Relaxed surfaces of OsPtAg (R-3m)

Miller indices refer to the conventional cell with roughly a = 2.8 Å, c = 41.5 Å. A slab's termination, or an adsorbate's site, needn't be the most stable one. Unless it was free, the lattice is the bulk crystal's, which may come from another functional.

A (0001) slab (2 Ag, 2 Os and 2 Pt atoms), relaxed in RPBE:
6
Lattice="2.82 0 0 -1.41 2.4422 0 0 0 25.873" pbc="T T F"
Ag 0 0 7.206
Pt 0 1.628 9.662
Os 1.41 0.814 11.919
Os 0 1.628 13.954
Pt 1.41 0.814 16.211
Ag 0 0 18.667

A (0001) slab with CO added as an adsorbate (8 Ag, 1 C, 1 O, 8 Os and 8 Pt atoms), relaxed in RPBE with the first 16 atoms held:
26
Lattice="5.6401 0 0 -2.82 4.8845 0 0 0 25.873" pbc="T T F"
Ag 0 0 5.956
Ag 2.82 0 5.956
Ag -1.41 2.442 5.956
Ag 1.41 2.442 5.956
Pt 0 1.628 8.412
Pt 2.82 1.628 8.412
Pt -1.41 4.07 8.412
Pt 1.41 4.07 8.412
Os 1.41 0.814 10.669
Os 4.23 0.814 10.669
Os 0 3.256 10.669
Os 2.82 3.256 10.669
Os 0 1.628 12.704
Os 2.82 1.628 12.704
Os -1.41 4.07 12.704
Os 1.41 4.07 12.704
Pt 1.403 0.81 14.948
Pt 4.237 0.81 14.948
Pt 0 3.256 14.932
Pt 2.82 3.264 14.947
Ag -1.408 2.442 17.351
Ag 1.409 2.442 17.35
Ag 0 4.883 17.351
Ag -2.82 4.884 17.478
C 2.825 4.864 19.642
O 2.822 4.85 20.79

A (0001) slab with CO added as an adsorbate (8 Ag, 1 C, 1 O, 8 Os and 8 Pt atoms), relaxed in RPBE with the first 16 atoms held:
26
Lattice="5.6401 0 0 -2.82 4.8845 0 0 0 25.873" pbc="T T F"
Ag 0 0 5.956
Ag 2.82 0 5.956
Ag -1.41 2.442 5.956
Ag 1.41 2.442 5.956
Pt 0 1.628 8.412
Pt 2.82 1.628 8.412
Pt -1.41 4.07 8.412
Pt 1.41 4.07 8.412
Os 1.41 0.814 10.669
Os 4.23 0.814 10.669
Os 0 3.256 10.669
Os 2.82 3.256 10.669
Os 0 1.628 12.704
Os 2.82 1.628 12.704
Os -1.41 4.07 12.704
Os 1.41 4.07 12.704
Pt 1.406 0.816 14.942
Pt 4.233 0.816 14.942
Pt 0 3.253 14.933
Pt 2.82 3.245 14.966
Ag 2.818 0.016 17.339
Ag 2.818 4.853 17.362
Ag 1.411 2.434 17.46
Ag 4.225 2.435 17.46
C -0.014 2.372 19.273
O -0.009 2.343 20.431

A (0001) slab with CO added as an adsorbate (8 Ag, 1 C, 1 O, 8 Os and 8 Pt atoms), relaxed in RPBE with the first 16 atoms held:
26
Lattice="5.6401 0 0 -2.82 4.8845 0 0 0 25.873" pbc="T T F"
Ag 0 0 5.956
Ag 2.82 0 5.956
Ag -1.41 2.442 5.956
Ag 1.41 2.442 5.956
Pt 0 1.628 8.412
Pt 2.82 1.628 8.412
Pt -1.41 4.07 8.412
Pt 1.41 4.07 8.412
Os 1.41 0.814 10.669
Os 4.23 0.814 10.669
Os 0 3.256 10.669
Os 2.82 3.256 10.669
Os 0 1.628 12.704
Os 2.82 1.628 12.704
Os -1.41 4.07 12.704
Os 1.41 4.07 12.704
Pt 1.407 0.816 14.937
Pt 4.233 0.816 14.937
Pt 0 3.253 14.937
Pt 2.82 3.256 14.979
Ag 2.82 0 17.323
Ag 1.42 2.448 17.438
Ag 4.221 2.448 17.438
Ag 2.82 4.873 17.438
C 0 1.628 19.15
O 0 1.628 20.314
